Relaxed structures from a DFT study of the aqueous oxidation of the Si-C bond of Si(OH)3-CH2SiH3 (a cluster model of SiC or SiCO) by peracetic acid; 3 further explicit waters, multistep oxidation

They can include metastable forms and fragments. Learned potentials proposed many of the starting structures.

The reactants' complex (3 C, 18 H, 9 O and 2 Si atoms, singlet), relaxed in B3LYP-D4 in a continuum of water:
32
pbc="F F F"
O 1.345 -0.011 1.705
Si -0.29 0.109 1.735
O -0.947 -1.027 0.715
O -0.814 1.582 1.211
C -0.867 -0.155 3.465
Si -0.207 -1.662 4.365
O -2.84 -0.136 -0.891
O -2.127 -0.312 -2.118
C -1.222 0.654 -2.366
C -0.522 0.412 -3.665
O -1.004 1.579 -1.604
O 2.473 0.15 -0.764
O 1.616 2.563 -1.651
O 0.749 -1.96 -1.114
H 1.817 0.076 0.838
H -0.334 -1.44 0.038
H -2.19 -0.516 -0.218
H -0.612 0.739 4.062
H -1.97 -0.219 3.448
H -0.435 -2.9 3.574
H -0.886 -1.826 5.677
H 1.251 -1.536 4.616
H 1.885 2.797 -2.553
H -0.514 1.35 -4.239
H -0.992 -0.392 -4.242
H 0.521 0.142 -3.435
H 2.24 1.038 -1.143
H 3.433 0.059 -0.855
H 0.661 2.349 -1.718
H -0.965 1.668 0.247
H 1.412 -1.229 -1.129
H 0.337 -1.95 -1.992

The products' complex (3 C, 18 H, 9 O and 2 Si atoms, singlet), relaxed in B3LYP-D4 in a continuum of water:
32
pbc="F F F"
O -2.022 2.817 1.979
Si -1.568 1.858 0.731
O -2.895 1.162 0.102
O -0.763 2.874 -0.246
C 0.805 0.746 1.552
Si 1.205 -0.277 3.089
O -0.594 0.615 1.217
O 0.865 -2.419 -0.484
C 1.116 -1.549 -1.433
C 2.53 -1.553 -1.93
O 0.261 -0.764 -1.861
O -1.379 -1.991 0.738
O -2.468 -0.859 -1.614
O 0.739 1.916 -2.239
H -2.576 2.434 2.675
H -1.497 -0.851 -1.788
H -0.2 2.516 -0.986
H 1.064 1.802 1.737
H 1.413 0.415 0.694
H 2.656 -0.153 3.383
H 0.87 -1.704 2.86
H 0.419 0.223 4.245
H -1.176 -1.062 1.001
H 3.131 -0.943 -1.235
H 2.587 -1.107 -2.93
H 2.944 -2.571 -1.928
H -2.05 -1.888 0.037
H -0.059 -2.282 -0.063
H -2.782 0.435 -0.567
H -2.903 -0.868 -2.479
H 1.677 2.09 -2.063
H 0.65 0.936 -2.191

An intermediate (3 C, 18 H, 9 O and 2 Si atoms, singlet), relaxed in B3LYP-D4 in a continuum of water:
32
pbc="F F F"
O -1.02 -1.533 0.31
Si 0.055 -0.26 0.406
O 0.191 0.712 -0.955
O -1.445 0.756 0.944
C 0.95 0.211 1.978
Si 0.501 -0.833 3.463
O 1.518 -1.286 -0.029
O 1.298 -2.268 -1.064
C 1.666 -1.865 -2.294
C 1.584 -2.993 -3.277
O 2.02 -0.727 -2.546
O -3.539 0.716 -0.677
O -1.077 3.295 1.484
O 0.242 3.448 -0.878
H -0.646 -2.361 -0.023
H 0.926 0.437 -1.539
H -2.237 0.724 0.33
H 0.736 1.264 2.225
H 2.039 0.124 1.835
H 0.812 -2.267 3.222
H 1.265 -0.402 4.665
H -0.945 -0.727 3.788
H 0.208 2.464 -0.976
H 2.614 -3.294 -3.53
H 1.046 -3.856 -2.867
H 1.097 -2.631 -4.193
H -3.975 -0.152 -0.674
H -3.259 0.845 -1.598
H -0.455 3.433 2.215
H -1.301 1.723 1.197
H -0.567 3.505 0.659
H -0.305 3.795 -1.599

An intermediate (3 C, 18 H, 9 O and 2 Si atoms, singlet), relaxed in B3LYP-D4 in a continuum of water:
32
pbc="F F F"
O 0.436 -0.843 1.991
Si -0.621 -0.418 0.66
O 0.336 -1.377 -0.365
O -0.203 1.222 0.803
C -2.215 -1.068 1.414
Si -3.064 0.153 2.546
O -1.736 0.011 -0.834
O -1.147 0.909 -1.805
C -0.608 0.301 -2.869
C -0.11 1.294 -3.876
O -0.522 -0.913 -2.978
O 2.815 -0.745 -0.451
O 2.361 1.752 -0.064
O 3.02 -1.449 1.983
H 0.255 -0.353 2.805
H -0.028 -1.459 -1.27
H -0.723 1.82 0.246
H -1.985 -1.971 2.002
H -2.948 -1.35 0.641
H -3.492 1.367 1.802
H -2.157 0.59 3.642
H -4.274 -0.44 3.175
H 1.832 -1.048 -0.511
H 0.981 1.176 -3.962
H -0.352 2.325 -3.594
H -0.556 1.053 -4.852
H 3.071 -1.067 0.496
H 2.742 0.277 -0.374
H 1.435 1.647 0.275
H 2.282 2.29 -0.867
H 2.034 -1.283 2.065
H 3.143 -2.4 2.129

A reactant or product on its own (1 C, 8 H, 4 O and 2 Si atoms, singlet), relaxed in B3LYP-D4 in a continuum of water:
15
pbc="F F F"
O 2.591 0.317 -0.192
Si 1.201 1.047 0.262
O 1.205 2.546 -0.387
O 1.158 1.016 1.895
O -0.149 0.293 -0.255
C -0.561 -1.036 0.123
Si -2.214 -1.426 -0.702
H 2.837 0.305 -1.129
H 0.417 3.103 -0.292
H 1.929 1.314 2.401
H 0.2 -1.774 -0.186
H -0.659 -1.108 1.22
H -3.242 -0.449 -0.263
H -2.637 -2.797 -0.316
H -2.076 -1.35 -2.179
